Relaxed structures: CdI2 on SnSe2

In the stack, the two sheets are strained by up to about 3% to share a cell.

The stack (Cd7I14Se18Sn9), relaxed in r2SCAN+rVV10:
48
Lattice="11.3547 0 0 -5.6773 9.8334 0 0 0 24.2738" pbc="T T F"
Se 0.002 2.188 6.982
Se 3.784 2.186 6.991
Se 7.565 2.185 6.988
Se -1.89 5.463 6.989
Se 1.894 5.468 6.99
Se 5.679 5.461 6.991
Se -3.783 8.736 6.985
Se -0.004 8.74 6.989
Se 3.782 8.74 6.984
Sn 0 -0.001 8.567
Sn 7.567 -0.001 8.576
Sn -1.892 3.28 8.574
Sn 1.893 3.279 8.579
Sn 5.677 3.277 8.585
Sn -3.784 6.555 8.581
Sn 0 6.556 8.582
Sn 3.784 6.555 8.58
Sn -1.892 9.832 8.58
Se 1.891 1.077 10.161
Se 5.678 1.096 10.176
Se 9.467 1.103 10.153
Se 0.013 4.367 10.17
Se 3.784 4.367 10.178
Se 7.576 4.374 10.175
Se -1.896 7.643 10.178
Se 5.663 7.648 10.165
Se 1.887 7.658 10.174
I 1.931 2.059 13.848
I 5.983 3.445 13.828
I -1.323 4.856 13.835
I 2.747 6.252 13.831
I 6.814 7.663 13.843
I -0.499 9.065 13.828
I 9.227 0.627 13.861
Cd 4.369 1.577 15.547
Cd 1.121 4.385 15.548
Cd 5.175 5.787 15.548
Cd -2.122 7.195 15.546
Cd 1.931 8.596 15.548
Cd 0.312 0.17 15.55
Cd 8.418 2.982 15.55
I 6.797 1.107 17.257
I -0.502 2.512 17.257
I 3.556 3.917 17.259
I 7.607 5.32 17.257
I 0.311 6.725 17.254
I 4.367 8.127 17.257
I -2.933 9.537 17.256
